Relaxed structures from a DFT study of interstitial H near the interface of amorphous HfO2 on amorphous In3GaZn2O8

They can include metastable forms and reference structures, such as a clean host or a free molecule. Learned potentials proposed many of the starting structures, and made any amorphous part.

A periodic cell (Ga10HHf40In30O160Zn20, charge +1), relaxed in r2SCAN:
261
Lattice="11 0 0 0 11 0 0 0 26.6804" pbc="T T T"
O 4.344 5.734 0.339
In 1.718 9.248 0.263
O 5.067 0.005 0.514
Ga 0.833 4.084 0.736
O 3.466 8.257 0.732
In 9.616 1.839 0.946
O 10.496 5.388 0.909
Zn 5.056 1.874 1.079
O 0.399 7.779 1.133
O 6.99 5.297 1.432
Zn 6.897 7.385 1.432
O 7.402 9.651 1.486
O 8.845 7.337 1.613
In 9.601 9.389 1.787
O 0.572 2.618 1.911
O 0.683 10.211 1.895
In 1.863 0.953 1.986
O 1.934 5.053 1.974
In 4.856 9.503 1.958
In 3.645 6.508 2.114
Zn 7.198 0.424 2.261
In 8.87 5.242 2.33
O 3.559 2.15 2.41
Ga 0.719 6.446 2.409
O 9.214 0.406 2.465
O 6.403 2.278 2.512
Zn 5.905 4.125 2.464
O 9.124 3.183 2.763
O 5.373 7.606 2.768
O 3.116 10.407 2.925
Zn 3.012 3.793 3.26
O 2.098 7.324 3.315
O 4.579 5.021 3.486
O 5.767 10.711 3.54
O 10.494 5.892 3.662
In 1.524 9.244 3.683
Zn 4.224 0.857 3.829
O 10.252 9.09 3.891
Zn 7.719 2.432 3.969
In 10.982 3.381 3.97
O 0.689 1.265 4.234
O 7.868 5.609 4.234
In 9.921 0.144 4.478
In 9.207 7.368 4.617
In 5.751 6.583 4.669
O 1.853 3.916 4.769
O 7.98 0.69 4.941
O 7.263 8.093 4.883
In 6.616 9.945 5.314
O 3.484 1.326 5.495
O 9.77 3.635 5.628
O 7.029 3.092 5.692
O 3.82 6.927 5.694
O 1.841 9.341 5.743
Ga 8.068 4.641 5.847
In 1.522 1.114 6.204
In 2.623 5.245 6.157
O 6.306 5.518 6.374
O 4.734 9.698 6.367
O 10.606 0.071 6.482
O 9.886 7.87 6.517
Ga 3.321 8.482 6.536
Ga 4.242 0.405 6.916
Zn 5.48 3.593 6.889
Zn 0.241 9.185 6.852
In 7.622 1.421 6.957
O 7.457 10.343 7.2
O 5.553 1.573 7.41
O 0.998 5.49 7.389
O 3.809 4.269 7.52
O 8.791 5.253 7.472
In 10.575 3.943 7.63
O 2.711 0.293 7.912
O 0.842 2.228 7.917
Ga 9.15 6.989 7.904
O 9.079 2.315 8.094
Zn 6.375 6.062 8.182
O 2.788 8.095 8.281
In 10.325 0.597 8.56
O 0.43 9.748 8.716
O 6.318 4.088 8.817
Zn 1.497 6.669 8.831
O 7.585 7.541 8.775
In 6.986 9.674 9.074
Zn 2.162 1.921 9.313
O 10.458 6.977 9.253
Zn 5.406 1.325 9.411
In 2.54 9.791 9.54
In 4.29 4.495 9.57
O 4.955 10.397 9.589
O 7.276 1.205 9.672
In 8.02 3.388 9.722
O 9.026 10.034 9.741
O 10.068 4.243 9.784
O 5.31 6.421 9.841
O 3.983 2.466 9.871
Ga 10.411 8.761 10.044
O 2.603 5.793 10.249
O 10.447 1.095 10.584
O 2.3 0.471 10.743
Ga 9.858 5.917 10.797
O 1.08 8.456 10.841
In 7.069 7.09 11.015
O 6.617 9.089 11.142
In 8.465 0.589 11.244
O 1.676 2.994 11.165
O 8.078 5.314 11.192
In 3.876 7.193 11.164
O 9.27 7.759 11.347
In 10.619 3.02 11.529
Ga 5.124 10.138 11.545
O 3.525 9.139 11.57
O 8.493 2.713 11.721
Zn 0.812 0.415 11.933
In 3.566 1.943 11.912
O 4.081 4.132 12.031
In 2.042 4.819 12.098
O 5.424 0.896 12.221
O 10.899 5.225 12.187
O 5.478 6.761 12.566
Zn 8.083 4.209 12.909
In 1.386 8.304 12.858
O 8.054 10.681 13.02
O 0.027 9.967 13.055
O 10.827 1.656 13.186
O 2.672 6.614 13.162
In 9.176 8.814 13.171
Ga 5.016 5.1 13.262
O 2.597 1 13.552
O 5.197 9.854 13.663
O 6.416 4.067 13.78
O 10.724 7.423 13.869
O 1.33 3.974 13.976
Zn 5.903 8.066 14.009
H 0.254 10.312 14.045
O 7.755 7.696 14.075
Hf 6.359 0.422 14.22
O 9.22 4.547 14.432
Hf 10.986 5.55 14.419
Zn 3.391 10.38 14.355
Zn 9.748 0.913 14.688
Hf 1.24 2.106 14.694
O 2.28 8.755 14.733
O 4.341 5.293 14.994
O 5.202 1.928 15.089
O 0.46 10.89 15.32
O 8.086 0.462 15.384
Hf 3.174 6.988 15.394
Zn 8.3 6.716 15.589
O 10.517 2.461 15.725
O 4.931 7.975 15.689
Hf 5.841 3.894 15.77
O 1.506 5.926 15.863
O 2.493 2.411 16.248
O 5.868 10.763 16.176
O 10.004 5.947 16.279
O 3.106 10.756 16.288
O 7.501 2.801 16.376
O 6.966 5.449 16.389
Hf 9.26 3.87 16.479
Hf 1.39 9.72 16.701
Hf 4.358 1.219 16.867
O 7.656 7.952 17.052
Hf 5.829 8.948 17.225
Hf 7.8 0.919 17.329
O 2.53 7.86 17.31
O 4.704 3.405 17.35
O 10.818 8.296 17.378
O 0.147 4.135 17.63
Hf 0.654 6.421 17.692
O 9.493 10.695 17.661
Hf 2.023 3.329 17.941
O 9.25 2.095 18.246
O 8.625 4.658 18.242
O 5.962 1.278 18.325
Hf 9.055 8.816 18.343
Hf 7.076 6.035 18.364
O 5.316 7.399 18.441
O 4.5 9.922 18.528
O 7.24 10.034 18.531
O 1.301 10.677 18.468
O 3.377 1.896 18.687
O 2.203 5.197 18.732
O 0.904 2.133 19.133
Hf 10.491 0.571 19.241
O 5.984 4.834 19.368
Hf 3.61 8.162 19.387
Hf 5.254 3.01 19.456
Hf 10.055 3.688 19.463
O 10.682 5.884 19.523
O 8.35 7.201 19.499
O 1.489 7.725 19.744
O 10.024 9.496 19.999
Hf 2.514 0.679 20.099
Hf 5.915 10.715 20.053
O 6.841 2.446 20.511
O 4.528 1.047 20.736
O 9.832 1.945 20.714
Hf 1.532 5.789 20.662
O 3.627 6.595 20.673
O 2.725 9.71 20.739
O 8.725 4.511 20.756
O 5.095 9.052 20.919
O 0.647 0.186 21.009
O 0.502 3.994 21.043
O 4.288 3.696 21.144
Hf 9.294 6.362 21.161
Hf 0.708 9.079 21.206
O 7.349 10.677 21.395
O 2.304 1.927 21.721
O 0.105 6.987 21.895
Hf 7.49 3.489 22.01
Hf 0.324 2.142 22.094
O 8.025 7.624 22.103
Hf 4.402 5.496 22.225
O 6.414 5.208 22.394
O 2.263 5.642 22.551
Hf 3.913 9.133 22.602
Hf 4.154 2.153 22.66
Hf 8.206 9.537 22.679
O 1.968 8.566 22.83
O 10.221 9.407 22.802
O 4.194 0.033 23.119
O 8.858 5.381 23.101
O 6.19 2.363 23.26
O 8.899 2.616 23.285
O 4.811 7.368 23.285
O 4.035 4.055 23.629
O 0.606 0.672 23.73
O 0.442 3.252 23.817
Hf 7.254 6.596 23.816
Hf 1.351 6.871 23.842
O 7.268 8.656 24.277
O 8.616 10.926 24.265
Hf 9.729 4.202 24.545
O 3.214 1.837 24.561
Hf 7.521 1.707 24.69
Hf 10.506 10.252 24.7
O 6.131 0.189 24.923
O 10.928 5.91 24.914
O 3.745 9.196 24.865
O 5.753 5.786 25.007
O 2.801 6.302 25.066
O 0.579 8.502 25.246
Hf 4.124 0.118 25.264
Hf 1.179 1.891 25.275
O 8.055 3.508 25.507
O 8.392 6.277 25.512
Hf 3.867 4.309 25.602
Hf 4.484 7.376 25.601
Hf 7.271 9.891 26.086
O 10.839 0.57 26.207
O 10.605 3.123 26.197
O 9.282 9.149 26.229
O 5.302 3.135 26.344
O 2.175 3.503 26.289
Zn 6.762 4.683 26.308
Hf 10.025 7.109 26.361
O 2.38 0.308 26.509
O 6.036 8.285 26.569
O 7.917 0.962 26.653

A periodic cell (Ga10HHf40In30O160Zn20, charge +1), relaxed in r2SCAN:
261
Lattice="11 0 0 0 11 0 0 0 26.6804" pbc="T T T"
O 4.344 5.733 0.336
In 1.721 9.246 0.279
O 5.068 0 0.522
O 3.473 8.253 0.73
Ga 0.831 4.078 0.751
O 10.501 5.386 0.914
In 9.62 1.828 0.96
Zn 5.059 1.869 1.089
O 0.4 7.776 1.135
O 6.995 5.29 1.43
Zn 6.899 7.38 1.429
O 7.411 9.648 1.484
O 8.847 7.333 1.586
In 9.607 9.382 1.8
O 0.572 2.608 1.917
O 0.692 10.205 1.913
In 1.866 0.949 2.005
O 1.935 5.043 1.991
In 4.856 9.498 1.969
In 3.651 6.496 2.117
Zn 7.211 0.409 2.283
In 8.875 5.254 2.339
O 3.56 2.154 2.418
Ga 0.727 6.447 2.416
O 9.224 0.399 2.483
O 6.413 2.264 2.515
Zn 5.919 4.111 2.465
O 9.13 3.19 2.764
O 5.381 7.6 2.763
O 3.122 10.402 2.939
Zn 3.017 3.789 3.301
O 2.11 7.329 3.306
O 4.59 5.011 3.475
O 5.78 10.7 3.548
O 10.501 5.902 3.671
In 1.532 9.239 3.714
Zn 4.245 0.857 3.823
O 10.257 9.078 3.893
Zn 7.741 2.422 3.967
In 10.979 3.388 3.98
O 7.879 5.616 4.235
O 0.683 1.274 4.25
In 9.941 0.12 4.513
In 5.762 6.574 4.662
In 9.23 7.366 4.669
O 1.845 3.917 4.803
O 8.001 0.682 4.949
O 7.275 8.085 4.891
In 6.636 9.938 5.327
O 3.489 1.352 5.473
O 9.777 3.648 5.642
O 7.037 3.087 5.673
O 3.834 6.904 5.682
Ga 8.072 4.644 5.849
O 1.847 9.284 5.769
In 1.53 1.202 6.214
In 2.599 5.261 6.206
O 4.738 9.708 6.338
O 6.299 5.495 6.358
O 10.663 0.053 6.513
O 9.89 7.943 6.549
Ga 3.355 8.46 6.529
Zn 5.477 3.582 6.845
Ga 4.243 0.416 6.88
In 7.617 1.429 6.957
Zn 0.307 9.182 6.965
O 7.459 10.355 7.213
O 5.553 1.567 7.411
O 8.799 5.319 7.443
O 3.801 4.209 7.488
O 1.002 5.538 7.459
In 10.561 3.987 7.656
O 2.721 0.324 7.889
O 0.84 2.271 7.924
Ga 9.13 7.06 7.927
O 9.064 2.325 8.09
Zn 6.38 6.055 8.159
O 2.862 8.089 8.28
In 10.309 0.585 8.552
O 6.328 4.072 8.789
O 7.529 7.562 8.754
Zn 1.453 6.731 8.947
O 0.489 9.767 8.855
In 7.013 9.678 9.096
Zn 2.143 1.938 9.328
O 10.392 7.019 9.274
Zn 5.393 1.303 9.409
In 4.315 4.452 9.527
In 2.631 9.815 9.491
O 4.954 10.37 9.606
O 7.26 1.195 9.71
In 8 3.351 9.749
O 9.046 10.027 9.74
O 10.033 4.245 9.79
O 5.294 6.414 9.806
O 3.976 2.444 9.893
O 2.659 5.652 10.206
Ga 10.499 8.794 10.241
O 10.417 1.198 10.517
O 2.317 0.459 10.733
O 1.305 7.998 10.672
Ga 9.796 5.912 10.769
In 7.015 7.069 11.001
In 3.786 7.211 11.023
In 8.507 0.556 11.242
O 1.639 2.957 11.209
O 8.005 5.261 11.176
O 6.644 9.103 11.187
O 9.169 7.67 11.335
In 10.588 3.04 11.555
O 3.516 9.139 11.588
Ga 5.127 10.123 11.572
Zn 0.754 0.393 11.812
O 8.489 2.687 11.769
In 3.543 1.916 11.937
O 4.041 4.064 12.097
In 2.03 4.811 12.063
O 10.826 9.701 12.109
O 5.407 0.886 12.25
O 10.872 5.25 12.17
O 5.374 6.762 12.524
In 1.369 8.316 12.728
Zn 8.046 4.211 12.906
In 9.123 8.802 13.103
O 8.11 10.74 13.081
O 10.829 1.515 13.16
O 2.563 6.576 13.2
Ga 4.983 5.096 13.25
O 2.562 0.987 13.596
O 5.189 9.84 13.662
O 6.399 4.105 13.814
O 10.709 7.531 13.869
O 1.253 3.985 13.958
Zn 5.854 8.033 13.982
O 7.712 7.694 14.065
Hf 6.318 0.424 14.236
O 9.239 4.533 14.403
Hf 10.961 5.63 14.367
Zn 3.383 10.362 14.36
H 0.584 10.214 14.496
Zn 9.642 0.823 14.563
Hf 1.187 2.155 14.644
O 2.215 8.786 14.641
O 4.297 5.289 14.986
O 5.181 1.935 15.104
Hf 3.12 6.976 15.293
O 0.275 10.655 15.296
O 8.02 0.455 15.433
Zn 8.259 6.727 15.584
O 10.451 2.341 15.68
O 4.866 7.967 15.67
Hf 5.8 3.907 15.785
O 1.472 5.932 15.829
O 2.425 2.378 16.227
O 9.98 5.952 16.238
O 5.76 10.734 16.154
O 3.009 10.751 16.291
O 7.481 2.829 16.388
Hf 9.274 3.844 16.428
O 6.909 5.478 16.386
Hf 1.404 9.612 16.819
Hf 4.307 1.197 16.854
O 7.635 7.957 17.055
Hf 5.796 8.927 17.2
O 4.608 3.404 17.345
O 2.467 7.875 17.264
Hf 7.791 0.944 17.354
O 10.778 8.262 17.426
O 0.144 4.11 17.575
Hf 0.61 6.377 17.662
O 9.487 10.703 17.684
Hf 2.038 3.315 17.925
O 8.641 4.67 18.189
O 5.929 1.28 18.306
O 9.24 2.104 18.252
Hf 7.08 6.024 18.355
O 5.303 7.394 18.442
Hf 9.021 8.825 18.364
O 4.479 9.91 18.521
O 7.212 10.046 18.514
O 1.283 10.637 18.516
O 3.35 1.861 18.684
O 2.173 5.196 18.707
O 0.889 2.131 19.121
Hf 10.472 0.577 19.265
O 5.98 4.803 19.325
Hf 10.05 3.694 19.441
Hf 3.644 8.161 19.446
Hf 5.232 2.996 19.453
O 10.679 5.875 19.508
O 8.341 7.198 19.502
O 1.521 7.737 19.772
O 10.003 9.497 20.021
Hf 5.893 10.71 20.04
Hf 2.496 0.685 20.13
O 6.829 2.426 20.497
O 4.514 1.042 20.739
O 9.812 1.96 20.715
O 8.697 4.513 20.715
Hf 1.535 5.789 20.652
O 3.641 6.55 20.665
O 2.719 9.731 20.776
O 5.069 9.031 20.912
O 0.624 0.197 21.029
O 0.485 3.998 21.038
O 4.289 3.689 21.147
Hf 9.293 6.351 21.158
Hf 0.703 9.081 21.217
O 7.321 10.645 21.386
O 2.291 1.938 21.738
O 0.106 6.984 21.883
Hf 7.497 3.471 21.993
Hf 0.301 2.154 22.109
O 8.028 7.614 22.1
Hf 4.404 5.489 22.243
O 6.418 5.192 22.389
O 2.259 5.637 22.544
Hf 3.901 9.14 22.628
Hf 4.152 2.152 22.67
Hf 8.209 9.527 22.677
O 1.963 8.563 22.843
O 10.224 9.393 22.811
O 4.194 0.039 23.128
O 8.867 5.364 23.078
O 6.195 2.354 23.249
O 8.911 2.609 23.275
O 4.805 7.367 23.28
O 4.034 4.046 23.637
O 0.597 0.676 23.737
O 0.443 3.259 23.828
Hf 7.263 6.582 23.812
Hf 1.351 6.861 23.844
O 7.274 8.645 24.272
O 8.618 10.919 24.256
O 3.214 1.837 24.574
Hf 9.725 4.207 24.554
Hf 7.527 1.698 24.685
Hf 10.507 10.244 24.708
O 6.133 0.187 24.928
O 10.933 5.904 24.916
O 3.751 9.197 24.866
O 5.756 5.785 25.002
O 2.806 6.296 25.059
Hf 4.126 0.121 25.279
Hf 1.173 1.888 25.286
O 0.584 8.497 25.253
O 8.041 3.506 25.488
O 8.409 6.253 25.493
Hf 3.859 4.303 25.611
Hf 4.489 7.373 25.605
Hf 7.278 9.889 26.088
O 10.843 0.56 26.216
O 10.595 3.116 26.203
O 9.285 9.145 26.225
O 2.167 3.504 26.295
Zn 6.756 4.674 26.309
O 5.294 3.133 26.355
Hf 10.029 7.109 26.364
O 2.382 0.305 26.519
O 7.928 0.958 26.644
O 6.044 8.281 26.563

A periodic cell (Ga10HHf40In30O160Zn20, charge -1), relaxed in r2SCAN:
261
Lattice="11 0 0 0 11 0 0 0 26.6804" pbc="T T T"
O 4.365 5.754 0.328
In 1.726 9.259 0.261
O 5.062 0.02 0.521
Ga 0.84 4.086 0.741
O 3.474 8.272 0.735
In 9.628 1.838 0.945
O 10.519 5.407 0.925
Zn 5.065 1.887 1.068
O 0.401 7.798 1.132
O 7.005 5.305 1.426
Zn 6.908 7.4 1.417
O 7.423 9.656 1.478
O 8.854 7.347 1.604
In 9.625 9.395 1.797
O 0.589 2.619 1.922
O 0.715 10.211 1.925
In 1.885 0.954 1.986
O 1.945 5.052 1.987
In 4.866 9.511 1.955
In 3.661 6.513 2.099
Zn 7.223 0.427 2.244
In 8.883 5.266 2.335
O 3.569 2.168 2.41
Zn 5.923 4.122 2.446
Ga 0.731 6.46 2.402
O 9.241 0.411 2.484
O 6.411 2.274 2.517
O 9.136 3.2 2.759
O 5.388 7.612 2.767
O 3.138 10.415 2.958
Zn 3.02 3.805 3.29
O 2.121 7.332 3.299
O 4.596 5.023 3.465
O 5.802 10.711 3.54
O 10.517 5.91 3.672
In 1.563 9.241 3.738
Zn 4.273 0.879 3.81
O 10.28 9.087 3.901
Zn 7.751 2.414 3.962
In 10.987 3.398 3.973
O 7.892 5.623 4.23
O 0.691 1.288 4.264
In 9.962 0.124 4.525
In 5.768 6.576 4.659
In 9.245 7.372 4.672
O 1.86 3.906 4.809
O 7.285 8.087 4.89
O 8.024 0.683 4.953
In 6.645 9.942 5.321
O 3.518 1.363 5.463
O 9.789 3.657 5.638
O 7.052 3.079 5.669
O 3.855 6.89 5.731
Ga 8.079 4.641 5.838
O 1.865 9.193 5.806
In 1.553 1.268 6.217
In 2.613 5.243 6.225
O 6.303 5.476 6.34
O 4.745 9.697 6.341
O 10.706 0.057 6.531
O 9.895 7.962 6.55
Ga 3.383 8.435 6.6
Ga 4.261 0.414 6.873
Zn 5.488 3.571 6.86
In 7.632 1.427 6.968
Zn 0.322 9.184 6.989
O 7.467 10.353 7.203
O 5.567 1.563 7.41
O 8.804 5.342 7.422
O 0.996 5.549 7.443
O 3.81 4.195 7.506
In 10.547 3.999 7.672
O 2.716 0.324 7.837
O 0.858 2.311 7.92
Ga 9.13 7.083 7.932
O 9.085 2.321 8.084
Zn 6.414 6.031 8.144
O 2.93 8.077 8.397
In 10.33 0.574 8.572
O 7.522 7.568 8.722
O 6.345 4.047 8.784
O 0.534 9.73 8.888
Zn 1.396 6.683 8.984
In 7.038 9.679 9.097
O 10.402 7.028 9.271
Zn 5.42 1.31 9.43
Zn 2.076 2.043 9.398
In 2.663 9.925 9.474
In 4.331 4.429 9.563
O 4.963 10.386 9.565
O 7.291 1.186 9.709
O 5.292 6.393 9.74
O 9.074 10.037 9.715
In 8.019 3.344 9.768
O 10.024 4.253 9.793
O 3.975 2.425 9.884
O 2.64 5.612 10.195
Ga 10.519 8.783 10.283
O 10.444 1.232 10.513
O 2.27 0.514 10.72
In 3.701 7.329 10.709
Ga 9.767 5.913 10.783
O 1.298 7.878 10.81
In 6.943 7.043 11.041
O 6.614 9.077 11.136
O 1.633 2.999 11.191
O 7.964 5.254 11.159
In 8.561 0.575 11.259
O 9.108 7.661 11.281
O 3.504 9.179 11.512
Ga 5.131 10.117 11.577
In 10.599 3.047 11.652
O 8.49 2.697 11.78
Zn 0.756 0.362 11.873
In 3.542 1.921 11.945
O 4.028 4.07 12.057
In 2.018 4.824 12.107
O 10.772 9.679 12.05
O 5.407 0.886 12.212
O 10.833 5.239 12.168
O 5.175 6.801 12.432
Zn 8.093 4.241 12.923
In 1.278 8.323 12.87
O 8.015 10.681 13.011
In 9.001 8.785 13.054
O 10.765 1.466 13.157
Ga 4.986 5.12 13.191
O 2.561 0.946 13.531
O 2.105 6.392 13.543
O 5.177 9.827 13.633
O 6.398 4.115 13.729
O 10.515 7.542 13.837
O 7.576 7.598 13.949
O 1.154 3.881 13.956
Zn 5.705 7.971 13.993
Hf 6.33 0.4 14.217
O 9.222 4.677 14.413
Hf 0.066 5.691 14.377
Zn 3.361 10.334 14.351
Zn 9.768 0.679 14.724
Hf 1.159 2.003 14.69
O 2.255 8.761 14.678
O 4.35 5.292 14.922
O 5.201 1.931 15.058
O 8.048 0.414 15.388
O 0.463 10.901 15.374
Zn 8.284 6.682 15.47
Hf 3.014 6.815 15.497
H 1.013 7.018 15.635
O 10.416 2.395 15.685
Hf 5.82 3.905 15.719
O 4.79 7.921 15.696
O 5.801 10.734 16.133
O 2.489 2.29 16.169
O 10.105 5.93 16.244
O 7.498 2.817 16.331
O 6.963 5.453 16.346
O 3.101 10.686 16.303
Hf 9.276 3.881 16.415
O 2.065 5.246 16.456
Hf 1.345 9.691 16.661
Hf 4.297 1.211 16.812
O 7.65 7.948 16.99
Hf 5.786 8.911 17.165
Hf 7.786 0.941 17.314
O 4.644 3.454 17.289
O 2.496 7.803 17.378
O 10.798 8.291 17.418
O 0.107 4.113 17.638
Hf 0.697 6.371 17.624
O 9.48 10.706 17.644
Hf 2.074 3.477 17.763
O 8.636 4.676 18.195
O 5.928 1.303 18.271
O 9.211 2.099 18.256
Hf 7.083 6.03 18.317
Hf 9.047 8.821 18.32
O 5.312 7.4 18.438
O 4.496 9.908 18.516
O 7.212 10.049 18.49
O 1.29 10.674 18.457
O 3.356 1.959 18.633
O 2.21 5.088 18.98
O 0.896 2.175 19.09
Hf 10.496 0.61 19.196
O 5.98 4.82 19.309
Hf 5.208 3.017 19.403
Hf 10.067 3.698 19.439
Hf 3.593 8.175 19.379
O 10.685 5.902 19.519
O 8.331 7.209 19.473
O 1.493 7.746 19.815
Hf 2.478 0.74 20.033
O 10.002 9.501 19.997
Hf 5.9 10.733 20.004
O 6.802 2.428 20.474
O 4.498 1.07 20.692
O 9.805 1.957 20.702
O 8.686 4.533 20.722
Hf 1.5 5.805 20.698
O 3.647 6.661 20.728
O 2.72 9.762 20.731
O 5.099 9.082 20.914
O 0.63 0.224 20.987
O 0.405 4.023 21.118
Hf 9.29 6.372 21.122
O 4.326 3.713 21.152
Hf 0.702 9.116 21.185
O 7.324 10.687 21.378
O 2.289 1.966 21.702
O 0.065 7.015 21.941
Hf 7.469 3.478 21.951
Hf 0.299 2.162 22.067
O 8.019 7.64 22.084
Hf 4.404 5.508 22.219
O 6.419 5.218 22.381
Hf 4.137 2.162 22.627
O 2.265 5.647 22.58
Hf 3.906 9.154 22.564
Hf 8.201 9.553 22.65
O 1.961 8.588 22.826
O 10.212 9.442 22.801
O 4.2 0.047 23.109
O 8.865 5.404 23.098
O 6.183 2.367 23.249
O 8.882 2.631 23.262
O 4.817 7.397 23.299
O 4.033 4.058 23.631
O 0.607 0.676 23.733
O 0.429 3.248 23.83
Hf 7.263 6.607 23.79
Hf 1.34 6.896 23.828
O 7.284 8.671 24.269
O 8.606 10.943 24.265
Hf 9.727 4.214 24.521
O 3.202 1.84 24.552
Hf 7.514 1.728 24.67
Hf 10.501 10.264 24.687
O 6.129 0.205 24.93
O 10.93 5.918 24.92
O 3.731 9.217 24.868
O 5.759 5.8 24.991
O 2.798 6.328 25.077
O 0.576 8.517 25.247
Hf 4.123 0.133 25.252
Hf 1.175 1.905 25.266
O 8.059 3.519 25.498
O 8.389 6.296 25.513
Hf 3.866 4.331 25.593
Hf 4.489 7.397 25.571
Hf 7.284 9.903 26.072
O 10.843 0.579 26.211
O 10.603 3.142 26.209
O 9.29 9.162 26.23
O 5.303 3.157 26.345
O 2.181 3.516 26.288
Zn 6.773 4.711 26.292
Hf 10.027 7.121 26.354
O 2.387 0.319 26.522
O 6.037 8.306 26.564
O 7.918 0.976 26.657
